Relaxed structures from a DFT study of the recoil ejection of Cl from the surface of initially bare Cu(110), then modified (added Cl: 1.4 per nm²)

They can include metastable forms, forms that only their symmetry keeps from distorting, and reference structures, such as a clean host or a free molecule. Many lattices were held, and may come from another functional. Learned potentials proposed many of the starting structures, and made any amorphous part.

A slab (1 Cl and 64 Cu atoms), relaxed in r2SCAN with the first 24 atoms held:
65
Lattice="10.07 0 0 0 7.1206 0 0 0 24.6" pbc="T T F"
Cu 1.259 1.78 2
Cu 3.776 1.78 2
Cu 6.294 1.78 2
Cu 8.811 1.78 2
Cu 1.259 5.34 2
Cu 3.776 5.34 2
Cu 6.294 5.34 2
Cu 8.811 5.34 2
Cu 0 0 3.259
Cu 2.518 0 3.259
Cu 5.035 0 3.259
Cu 7.552 0 3.259
Cu 0 3.56 3.259
Cu 2.518 3.56 3.259
Cu 5.035 3.56 3.259
Cu 7.552 3.56 3.259
Cu 1.259 1.78 4.517
Cu 3.776 1.78 4.517
Cu 6.294 1.78 4.517
Cu 8.811 1.78 4.517
Cu 1.259 5.34 4.517
Cu 3.776 5.34 4.517
Cu 6.294 5.34 4.517
Cu 8.811 5.34 4.517
Cu 0.003 0 5.802
Cu 2.514 0 5.802
Cu 5.036 0 5.783
Cu 7.551 0 5.783
Cu 0.003 3.56 5.805
Cu 2.514 3.56 5.806
Cu 5.029 3.56 5.798
Cu 7.558 3.56 5.799
Cu 1.258 1.787 7.086
Cu 3.773 1.781 7.075
Cu 6.293 1.778 7.078
Cu 8.813 1.781 7.075
Cu 1.258 5.333 7.086
Cu 3.773 5.34 7.075
Cu 6.293 5.342 7.078
Cu 8.813 5.34 7.075
Cu 2.521 0 8.338
Cu 5.031 0 8.326
Cu 7.554 0 8.326
Cu 10.064 0 8.338
Cu 5.036 3.56 8.331
Cu 7.55 3.56 8.331
Cu 2.522 3.56 8.381
Cu 10.064 3.56 8.381
Cu 1.258 1.777 9.634
Cu 1.258 5.344 9.634
Cu 3.777 1.786 9.659
Cu 6.293 1.771 9.652
Cu 8.809 1.787 9.659
Cu 3.777 5.334 9.659
Cu 6.293 5.35 9.652
Cu 8.809 5.334 9.659
Cu 2.519 0 10.796
Cu 5.032 0 10.799
Cu 7.554 0 10.798
Cu 10.068 0 10.796
Cu 5.053 3.56 10.795
Cu 7.531 3.56 10.795
Cu 2.553 3.56 10.912
Cu 10.032 3.56 10.911
Cl 1.257 3.558 12.739
